Relaxed structures from a DFT study of one Na atom on free-standing monolayer 1H-WS2 with a vacancy of one W and all its six S neighbours

They can include metastable forms and reference structures, such as a clean host or a free molecule. Learned potentials proposed many of the starting structures, and made any amorphous part.

A slab (NaS48W26, net moment 1 μB), relaxed in r2SCAN+rVV10:
75
Lattice="14.2655 8.2362 0 -14.2655 8.2362 0 0 0 17" pbc="T T F"
S -1.515 4.606 6.847
S -9.547 7.334 6.834
S 9.553 7.306 6.846
S 3.175 12.899 6.834
S -2.82 1.669 6.923
S 2.848 1.701 6.917
S -4.674 4.532 6.892
S 4.677 4.543 6.892
S -7.87 4.584 6.869
S 1.513 4.602 6.852
S 7.861 4.58 6.881
S -6.331 7.339 6.88
S 6.337 7.337 6.884
S -3.15 7.377 6.884
S -0.001 7.435 6.881
S 3.149 7.374 6.884
S -8.029 10.084 6.893
S -4.776 10.119 6.884
S 4.779 10.111 6.88
S 8.038 10.079 6.892
S -1.561 10.211 6.893
S 1.553 10.209 6.893
S -3.193 12.922 6.851
S -0.015 13.218 6.918
W -4.59 2.69 8.441
W 4.598 2.702 8.436
W -1.311 2.891 8.431
W 1.306 2.882 8.433
W -9.49 5.52 8.419
W -6.285 5.494 8.434
W -3.128 5.515 8.435
W 3.126 5.516 8.438
W 6.281 5.493 8.442
W 9.467 5.506 8.44
W 0 5.58 8.441
W -11.139 8.039 8.408
W 11.14 7.987 8.431
W -7.959 8.245 8.429
W 7.96 8.248 8.435
W -4.755 8.279 8.439
W -1.582 8.347 8.443
W 1.581 8.346 8.441
W 4.753 8.276 8.439
W -6.402 10.991 8.441
W 6.4 10.993 8.434
W -3.179 11.068 8.438
W 3.18 11.067 8.429
W -0.006 11.201 8.436
W 1.77 13.925 8.409
W -1.809 13.961 8.434
S -2.785 1.648 9.957
S 2.815 1.661 9.951
S -4.677 4.536 9.983
S 4.672 4.54 9.988
S -7.882 4.591 9.985
S -1.523 4.599 10.016
S 1.52 4.593 10.015
S 7.861 4.58 10.003
S -9.569 7.326 10
S -6.342 7.338 9.99
S 6.338 7.342 9.994
S 9.555 7.315 10.016
S -3.154 7.373 9.995
S 0 7.435 10.004
S 3.151 7.374 9.996
S -8.035 10.073 9.985
S -4.776 10.118 9.995
S 4.774 10.12 9.99
S 8.033 10.079 9.982
S -1.56 10.217 9.988
S 1.56 10.219 9.985
S -3.184 12.92 10.015
S 3.172 12.921 10.001
S 0.004 13.266 9.951
Na -0.055 0.078 10.166

A slab (NaS48W26, net moment 1 μB), relaxed in r2SCAN+rVV10:
75
Lattice="14.2655 8.2362 0 -14.2655 8.2362 0 0 0 17" pbc="T T F"
S -4.685 4.503 6.946
S 4.689 4.511 6.947
S -1.513 4.555 6.914
S 1.522 4.557 6.913
S -9.565 7.305 6.909
S -6.339 7.297 6.937
S -3.152 7.325 6.941
S 3.153 7.333 6.941
S 6.336 7.301 6.937
S 9.551 7.292 6.899
S 0.002 7.379 6.939
S -8.022 10.046 6.948
S 8.024 10.047 6.947
S -4.777 10.065 6.937
S -1.564 10.142 6.947
S 1.56 10.148 6.948
S 4.773 10.075 6.936
S -6.384 12.782 6.928
S 6.378 12.788 6.93
S -3.167 12.852 6.901
S 3.153 12.866 6.912
S -2.844 1.654 6.973
S 2.867 1.68 6.971
S -0.008 13.111 6.967
W -4.602 2.665 8.491
W 4.608 2.672 8.493
W -1.301 2.837 8.494
W 1.308 2.833 8.493
W -6.296 5.455 8.493
W -3.134 5.469 8.496
W 0.006 5.534 8.502
W 3.138 5.479 8.496
W 6.297 5.457 8.493
W -11.171 8.039 8.471
W 11.149 8 8.466
W -7.959 8.209 8.487
W -4.757 8.23 8.496
W 4.756 8.239 8.496
W 7.958 8.209 8.485
W -1.58 8.288 8.5
W 1.581 8.293 8.5
W -6.391 10.955 8.491
W -3.18 11.012 8.49
W 3.175 11.021 8.489
W 6.389 10.958 8.491
W -0.006 11.129 8.489
W -4.767 13.709 8.481
W 4.76 13.722 8.482
W -1.754 13.879 8.478
W 1.712 13.887 8.476
S 2.844 1.651 10.019
S -4.688 4.5 10.042
S 4.691 4.51 10.044
S -6.348 7.298 10.049
S 6.346 7.303 10.049
S 11.444 9.857 10.007
S -8.022 10.04 10.039
S 8.026 10.042 10.036
S -4.775 10.071 10.05
S 4.771 10.081 10.05
S -1.566 10.154 10.046
S 1.562 10.16 10.044
S -6.375 12.787 10.047
S 6.37 12.792 10.044
S -0.007 13.156 10.019
Na 0.007 0.053 10.101
S -1.522 4.549 10.075
S 1.532 4.551 10.075
S -9.582 7.301 10.051
S -3.156 7.324 10.054
S 3.158 7.332 10.055
S 9.572 7.288 10.055
S 0.002 7.382 10.066
S -3.163 12.869 10.063
S 3.148 12.883 10.052

A slab (NaS48W26, net moment 3 μB), relaxed in r2SCAN+rVV10:
75
Lattice="14.2655 8.2362 0 -14.2655 8.2362 0 0 0 17" pbc="T T F"
S -1.549 4.537 6.928
S 1.547 4.537 6.928
S -7.896 4.559 6.947
S 7.894 4.559 6.947
S -9.563 7.309 6.928
S 9.562 7.309 6.928
S -0.001 7.356 6.947
S -3.156 12.863 6.928
S 3.154 12.863 6.928
S -2.912 1.681 6.979
S 2.91 1.681 6.979
S -4.705 4.519 6.961
S 4.703 4.518 6.961
S -6.34 7.305 6.954
S -3.158 7.33 6.954
S 3.156 7.33 6.954
S 6.338 7.305 6.954
S -8.001 10.051 6.961
S -4.77 10.074 6.954
S -1.562 10.139 6.961
S 1.56 10.139 6.961
S 4.768 10.074 6.954
S 7.999 10.051 6.961
S -0.001 13.112 6.979
W -4.634 2.675 8.502
W 4.632 2.675 8.502
W -1.373 2.782 8.493
W 1.371 2.783 8.493
W -9.506 5.488 8.501
W -6.308 5.465 8.51
W -3.14 5.476 8.506
W -0.001 5.497 8.501
W 3.139 5.476 8.506
W 6.306 5.465 8.51
W 9.504 5.488 8.501
W -11.171 8.033 8.492
W 11.169 8.033 8.493
W -7.954 8.217 8.506
W -4.756 8.236 8.513
W 4.754 8.236 8.513
W 7.953 8.217 8.506
W -1.58 8.278 8.51
W 1.578 8.278 8.51
W -6.381 10.966 8.51
W -3.173 11.016 8.506
W 3.171 11.016 8.506
W 6.379 10.966 8.51
W -0.001 11.123 8.502
W -1.725 13.893 8.493
W 1.723 13.893 8.493
Na 0 0 10.004
S -2.881 1.663 10.032
S 2.878 1.662 10.031
S -0.001 13.148 10.031
S -4.7 4.514 10.057
S -1.54 4.523 10.072
S 1.538 4.523 10.072
S 4.698 4.514 10.057
S -7.902 4.562 10.066
S 7.901 4.562 10.066
S -9.58 7.307 10.072
S -6.346 7.307 10.068
S -3.156 7.324 10.068
S -0.001 7.348 10.066
S 3.154 7.324 10.068
S 6.345 7.306 10.068
S 9.578 7.307 10.072
S -8.008 10.049 10.057
S 8.006 10.049 10.057
S -4.766 10.079 10.068
S -1.561 10.146 10.057
S 1.558 10.146 10.057
S 4.764 10.079 10.068
S -3.149 12.878 10.072
S 3.147 12.878 10.072
